Relaxed surfaces of RhAl4F15 (R32)

Miller indices refer to the conventional cell with roughly a = 4.8 Å, c = 63.9 Å. A slab's termination, or an adsorbate's site, needn't be the most stable one. Unless it was free, the lattice is the bulk crystal's, which may come from another functional.

A (11-20) slab (24 Al, 90 F and 6 Rh atoms), relaxed in r2SCAN with the first 65 atoms held:
120
Lattice="8.4012 0 0 2.8004 21.3091 0 0 0 21.1702" pbc="T T F"
F 6.22 5.703 5.545
F 3.423 9.942 5.539
F 7.778 11.367 5.539
F 4.982 15.606 5.545
F 2.205 7.152 5.563
F 8.996 14.157 5.563
F 5.111 2.879 5.657
F 6.09 18.43 5.657
F 8.472 2.199 5.99
F 2.73 19.11 5.99
F 2.764 2.48 6.307
F 8.438 18.829 6.307
F 8.384 6.504 6.536
F 2.818 14.805 6.536
F 5.601 10.655 6.55
Rh 1.362 1.218 6.931
Rh 9.839 20.091 6.931
Al 4.232 3.344 6.973
Al 6.987 5.433 6.974
Al 1.421 7.501 6.965
Al 4.176 9.625 6.965
Al 7.026 11.684 6.965
Al 9.781 13.808 6.965
Al 4.215 15.877 6.974
Al 6.969 17.965 6.973
F 2.795 8.572 7.532
F 8.406 12.737 7.532
F 5.582 4.405 7.576
F 5.619 16.904 7.576
F 0 0 7.684
F 5.625 0.022 7.73
F 5.577 21.287 7.73
F 3.083 4.411 7.874
F 8.125 4.411 7.885
F 5.287 8.569 7.9
F 8.715 8.569 7.899
F 2.487 12.741 7.899
F 5.914 12.741 7.9
F 3.077 16.898 7.885
F 8.119 16.898 7.874
F 6.694 6.485 8.348
F 3.886 10.655 8.345
F 7.316 10.655 8.345
F 4.508 14.824 8.348
F 4.312 2.327 8.388
F 1.709 6.485 8.35
F 9.492 14.824 8.35
F 6.89 18.982 8.388
F 1.224 2.327 8.5
F 9.977 18.982 8.5
F 7.065 2.327 8.693
F 4.136 18.982 8.693
F 4.199 6.485 8.883
F 1.4 10.655 8.89
F 7.003 14.824 8.883
Rh 5.601 1.152 9.335
Al 8.401 3.371 9.335
Al 2.8 5.44 9.335
Al 5.601 7.525 9.335
Al 8.401 9.611 9.335
Al 2.8 11.698 9.335
Al 5.601 13.784 9.335
Al 8.401 15.869 9.335
Al 2.8 17.938 9.335
Rh 5.601 20.157 9.335
F 1.384 4.426 9.788
F 6.997 8.575 9.752
F 4.205 12.734 9.752
F 9.817 16.883 9.788
F 1.411 0.006 10.128
F 4.201 0 10.087
F 9.791 21.303 10.128
F 7.235 4.39 10.234
F 3.966 16.919 10.234
F 3.866 4.402 10.317
F 4.498 8.54 10.283
F 9.485 8.6 10.304
F 1.717 12.709 10.304
F 6.703 12.769 10.283
F 7.335 16.907 10.317
F 8.571 2.376 10.795
F 2.631 18.933 10.795
F 2.97 2.167 10.95
F 2.483 6.421 10.851
F 5.92 6.568 10.851
F 8.075 10.584 10.85
F 3.126 10.725 10.85
F 5.282 14.741 10.851
F 8.719 14.888 10.851
F 8.231 19.142 10.95
F 5.491 2.29 10.983
F 5.71 19.019 10.983
F 8.385 6.486 11.094
F 5.601 10.655 11.085
F 2.816 14.823 11.094
Rh 1.482 1.078 11.728
Al 4.224 3.303 11.666
Al 7.014 5.396 11.657
Al 1.365 7.537 11.682
Al 4.233 9.585 11.673
Al 6.969 11.724 11.673
Al 9.836 13.772 11.682
Al 4.188 15.913 11.657
Al 6.978 18.006 11.666
Rh 9.72 20.232 11.728
F 5.519 4.482 12.138
F 2.792 8.579 12.09
F 8.409 12.73 12.09
F 5.683 16.827 12.138
F 0 0 12.517
F 5.715 0.01 12.649
F 5.486 21.299 12.649
F 7.847 4.952 13.004
F 3.355 16.357 13.004
F 3.386 3.352 13.088
F 9.023 7.82 13.118
F 5.028 9.228 13.066
F 6.173 12.081 13.066
F 2.179 13.489 13.118
F 7.816 17.957 13.088

A (11-20) slab (24 Al, 90 F and 6 Rh atoms), relaxed in r2SCAN with the first 65 atoms held:
120
Lattice="8.4012 0 0 2.8004 21.3091 0 0 0 21.1702" pbc="T T F"
F 9.041 7.834 5.526
F 4.99 9.264 5.549
F 6.211 12.045 5.549
F 2.161 13.475 5.526
F 3.359 3.397 5.6
F 7.799 5.034 5.574
F 3.403 16.275 5.574
F 7.843 17.913 5.6
F 2.693 0.02 5.975
F 8.509 21.289 5.975
F 0 0 6.136
F 5.529 4.468 6.497
F 2.796 8.574 6.55
F 8.405 12.735 6.55
F 5.672 16.841 6.497
Rh 1.486 1.084 6.919
Rh 9.715 20.225 6.919
Al 4.23 3.31 7.002
Al 7.01 5.406 6.968
Al 1.374 7.535 6.966
Al 4.224 9.593 6.965
Al 6.977 11.716 6.965
Al 9.827 13.774 6.966
Al 4.191 15.903 6.968
Al 6.972 17.999 7.002
F 8.39 6.486 7.524
F 5.601 10.655 7.534
F 2.812 14.823 7.524
F 2.974 2.171 7.708
F 5.494 2.287 7.683
F 5.707 19.022 7.683
F 8.228 19.138 7.708
F 8.57 2.355 7.884
F 2.493 6.485 7.897
F 5.91 6.485 7.895
F 3.115 10.655 7.9
F 8.087 10.655 7.9
F 5.292 14.824 7.895
F 8.709 14.824 7.897
F 2.632 18.954 7.884
F 4.514 8.569 8.346
F 9.488 8.569 8.345
F 1.714 12.741 8.345
F 6.687 12.741 8.346
F 3.924 4.411 8.36
F 7.284 4.411 8.371
F 3.918 16.898 8.371
F 7.277 16.898 8.36
F 1.436 0 8.506
F 6.966 0 8.506
F 4.201 0 8.567
F 1.394 4.411 8.849
F 9.808 16.898 8.849
F 7.001 8.569 8.889
F 4.201 12.741 8.889
Rh 5.601 1.152 9.335
Al 8.401 3.371 9.335
Al 2.8 5.44 9.335
Al 5.601 7.525 9.335
Al 8.401 9.611 9.335
Al 2.8 11.698 9.335
Al 5.601 13.784 9.335
Al 8.401 15.869 9.335
Al 2.8 17.938 9.335
Rh 5.601 20.157 9.335
F 4.193 6.497 9.756
F 1.4 10.655 9.751
F 7.009 14.812 9.756
F 7.072 2.328 9.974
F 4.13 18.981 9.974
F 1.241 2.291 10.163
F 9.96 19.018 10.163
F 4.273 2.282 10.254
F 1.693 6.453 10.281
F 6.686 6.516 10.308
F 7.307 10.621 10.294
F 3.894 10.688 10.294
F 4.516 14.793 10.308
F 9.509 14.856 10.281
F 6.929 19.027 10.254
F 8.148 4.367 10.831
F 5.276 8.504 10.849
F 8.728 8.641 10.848
F 2.474 12.668 10.848
F 5.926 12.805 10.849
F 3.054 16.942 10.831
F 5.623 0.031 10.945
F 3.13 4.491 10.859
F 8.072 16.819 10.859
F 5.578 21.278 10.945
F 0 0 11.017
F 5.61 4.385 11.037
F 5.592 16.924 11.037
F 2.796 8.572 11.085
F 8.405 12.737 11.085
Al 4.252 3.332 11.664
Al 6.991 5.43 11.669
Al 1.431 7.497 11.673
Al 4.167 9.634 11.678
Al 7.035 11.675 11.678
Al 9.771 13.812 11.673
Al 4.211 15.879 11.669
Al 6.949 17.977 11.664
Rh 1.374 1.216 11.752
Rh 9.828 20.093 11.752
F 8.386 6.506 12.102
F 5.601 10.655 12.092
F 2.816 14.803 12.102
F 2.779 2.492 12.347
F 8.422 18.817 12.347
F 8.493 2.197 12.703
F 2.708 19.112 12.703
F 5.164 2.829 12.942
F 6.037 18.48 12.942
F 6.21 5.683 13.093
F 2.238 7.128 13.057
F 3.385 9.97 13.083
F 7.816 11.339 13.083
F 8.964 14.181 13.057
F 4.991 15.626 13.093

A (11-20) slab with CO added as an adsorbate (24 Al, 1 C, 90 F, 1 O and 6 Rh atoms), relaxed in r2SCAN with the first 65 atoms held:
122
Lattice="8.4012 0 0 2.8004 21.3091 0 0 0 21.1702" pbc="T T F"
F 9.041 7.834 5.526
F 4.99 9.264 5.549
F 6.211 12.045 5.549
F 2.161 13.475 5.526
F 3.359 3.397 5.6
F 7.799 5.034 5.574
F 3.403 16.275 5.574
F 7.843 17.913 5.6
F 2.693 0.02 5.975
F 8.509 21.289 5.975
F 0 0 6.136
F 5.529 4.468 6.497
F 2.796 8.574 6.55
F 8.405 12.735 6.55
F 5.672 16.841 6.497
Rh 1.486 1.084 6.919
Rh 9.715 20.225 6.919
Al 4.23 3.31 7.002
Al 7.01 5.406 6.968
Al 1.374 7.535 6.966
Al 4.224 9.593 6.965
Al 6.977 11.716 6.965
Al 9.827 13.774 6.966
Al 4.191 15.903 6.968
Al 6.972 17.999 7.002
F 8.39 6.486 7.524
F 5.601 10.655 7.534
F 2.812 14.823 7.524
F 2.974 2.171 7.708
F 5.494 2.287 7.683
F 5.707 19.022 7.683
F 8.228 19.138 7.708
F 8.57 2.355 7.884
F 2.493 6.485 7.897
F 5.91 6.485 7.895
F 3.115 10.655 7.9
F 8.087 10.655 7.9
F 5.292 14.824 7.895
F 8.709 14.824 7.897
F 2.632 18.954 7.884
F 4.514 8.569 8.346
F 9.488 8.569 8.345
F 1.714 12.741 8.345
F 6.687 12.741 8.346
F 3.924 4.411 8.36
F 7.284 4.411 8.371
F 3.918 16.898 8.371
F 7.277 16.898 8.36
F 1.436 0 8.506
F 6.966 0 8.506
F 4.201 0 8.567
F 1.394 4.411 8.849
F 9.808 16.898 8.849
F 7.001 8.569 8.889
F 4.201 12.741 8.889
Rh 5.601 1.152 9.335
Al 8.401 3.371 9.335
Al 2.8 5.44 9.335
Al 5.601 7.525 9.335
Al 8.401 9.611 9.335
Al 2.8 11.698 9.335
Al 5.601 13.784 9.335
Al 8.401 15.869 9.335
Al 2.8 17.938 9.335
Rh 5.601 20.157 9.335
F 4.191 6.501 9.756
F 9.801 10.657 9.75
F 7.01 14.811 9.757
F 7.037 2.347 9.971
F 4.129 18.978 9.979
F 1.165 2.318 10.207
F 6.945 19.023 10.225
F 9.959 19.01 10.174
F 4.273 2.286 10.25
F 1.696 6.458 10.284
F 6.678 6.526 10.32
F 7.308 10.626 10.294
F 3.896 10.693 10.295
F 4.522 14.795 10.319
F 9.509 14.862 10.287
F 8.129 4.391 10.825
F 5.274 8.509 10.849
F 8.73 8.646 10.848
F 2.471 12.672 10.846
F 3.05 16.943 10.835
F 2.812 0.003 10.92
F 5.626 0.025 10.945
F 3.128 4.498 10.864
F 5.925 12.808 10.852
F 8.067 16.823 10.859
F 5.598 16.917 11.047
F 5.595 4.401 11.059
F 2.797 8.576 11.088
F 8.403 12.743 11.089
F 2.811 21.286 11.067
Al 6.936 17.996 11.645
Al 4.247 3.334 11.658
Al 6.99 5.435 11.677
Al 1.431 7.497 11.675
Al 4.165 9.635 11.678
Al 7.033 11.676 11.679
Al 9.768 13.814 11.675
Al 4.202 15.885 11.675
Rh 9.815 20.084 11.762
Rh 1.391 1.151 11.858
F 8.385 6.52 12.108
F 5.602 10.654 12.095
F 2.82 14.796 12.106
F 2.763 2.511 12.356
F 8.402 18.809 12.359
F 8.468 2.206 12.694
F 2.693 19.118 12.74
F 5.975 18.613 12.844
F 5.156 2.796 12.929
F 6.232 5.672 13.117
F 2.238 7.141 13.063
F 3.384 9.985 13.081
F 7.811 11.354 13.09
F 8.966 14.191 13.06
F 4.953 15.699 13.126
C 1.66 0.175 13.401
O 4.621 20.95 14.38

A (11-20) slab with CO added as an adsorbate (24 Al, 1 C, 90 F, 1 O and 6 Rh atoms), relaxed in r2SCAN with the first 65 atoms held:
122
Lattice="8.4012 0 0 2.8004 21.3091 0 0 0 21.1702" pbc="T T F"
F 6.22 5.703 5.545
F 3.423 9.942 5.539
F 7.778 11.367 5.539
F 4.982 15.606 5.545
F 2.205 7.152 5.563
F 8.996 14.157 5.563
F 5.111 2.879 5.657
F 6.09 18.43 5.657
F 8.472 2.199 5.99
F 2.73 19.11 5.99
F 2.764 2.48 6.307
F 8.438 18.829 6.307
F 8.384 6.504 6.536
F 2.818 14.805 6.536
F 5.601 10.655 6.55
Rh 1.362 1.218 6.931
Rh 9.839 20.091 6.931
Al 4.232 3.344 6.973
Al 6.987 5.433 6.974
Al 1.421 7.501 6.965
Al 4.176 9.625 6.965
Al 7.026 11.684 6.965
Al 9.781 13.808 6.965
Al 4.215 15.877 6.974
Al 6.969 17.965 6.973
F 2.795 8.572 7.532
F 8.406 12.737 7.532
F 5.582 4.405 7.576
F 5.619 16.904 7.576
F 0 0 7.684
F 5.625 0.022 7.73
F 5.577 21.287 7.73
F 3.083 4.411 7.874
F 8.125 4.411 7.885
F 5.287 8.569 7.9
F 8.715 8.569 7.899
F 2.487 12.741 7.899
F 5.914 12.741 7.9
F 3.077 16.898 7.885
F 8.119 16.898 7.874
F 6.694 6.485 8.348
F 3.886 10.655 8.345
F 7.316 10.655 8.345
F 4.508 14.824 8.348
F 4.312 2.327 8.388
F 1.709 6.485 8.35
F 9.492 14.824 8.35
F 6.89 18.982 8.388
F 1.224 2.327 8.5
F 9.977 18.982 8.5
F 7.065 2.327 8.693
F 4.136 18.982 8.693
F 4.199 6.485 8.883
F 1.4 10.655 8.89
F 7.003 14.824 8.883
Rh 5.601 1.152 9.335
Al 8.401 3.371 9.335
Al 2.8 5.44 9.335
Al 5.601 7.525 9.335
Al 8.401 9.611 9.335
Al 2.8 11.698 9.335
Al 5.601 13.784 9.335
Al 8.401 15.869 9.335
Al 2.8 17.938 9.335
Rh 5.601 20.157 9.335
F 1.385 4.431 9.787
F 6.997 8.575 9.753
F 4.206 12.73 9.752
F 9.818 16.88 9.797
F 1.412 0.004 10.131
F 7.017 21.282 10.089
F 7.236 4.39 10.243
F 3.975 16.901 10.194
F 9.742 21.305 10.17
F 3.874 4.414 10.317
F 4.499 8.537 10.288
F 9.487 8.6 10.303
F 1.717 12.7 10.321
F 6.707 12.77 10.282
F 7.338 16.901 10.336
F 8.591 2.392 10.802
F 5.268 14.737 10.849
F 2.666 18.927 10.803
F 2.992 2.169 10.897
F 2.481 6.422 10.854
F 5.919 6.569 10.854
F 8.072 10.582 10.851
F 3.126 10.722 10.851
F 8.71 14.882 10.852
F 5.503 2.294 10.986
F 5.732 19.008 10.988
F 8.385 6.483 11.098
F 5.602 10.646 11.083
F 2.815 14.794 11.09
F 8.28 19.084 11.096
Al 4.231 3.298 11.649
Al 4.15 15.917 11.628
Rh 1.519 1.1 11.709
Al 7.008 5.395 11.662
Al 1.361 7.536 11.68
Al 4.228 9.581 11.675
Al 6.96 11.719 11.669
Al 9.816 13.771 11.69
Al 6.954 17.971 11.699
Rh 9.785 20.163 11.865
F 5.511 4.484 12.148
F 2.793 8.572 12.094
F 8.409 12.712 12.098
F 5.637 16.798 12.139
F 0.035 0.059 12.545
F 2.727 0.004 12.621
F 5.764 0.027 12.678
F 3.241 16.492 12.882
F 7.826 4.983 13.027
F 6.149 12.111 13.045
F 3.362 3.317 13.056
F 9.012 7.844 13.109
F 5.01 9.261 13.084
F 2.114 13.593 13.165
F 7.691 17.846 13.174
C 9.961 19.174 13.423
O 10.134 18.664 14.412
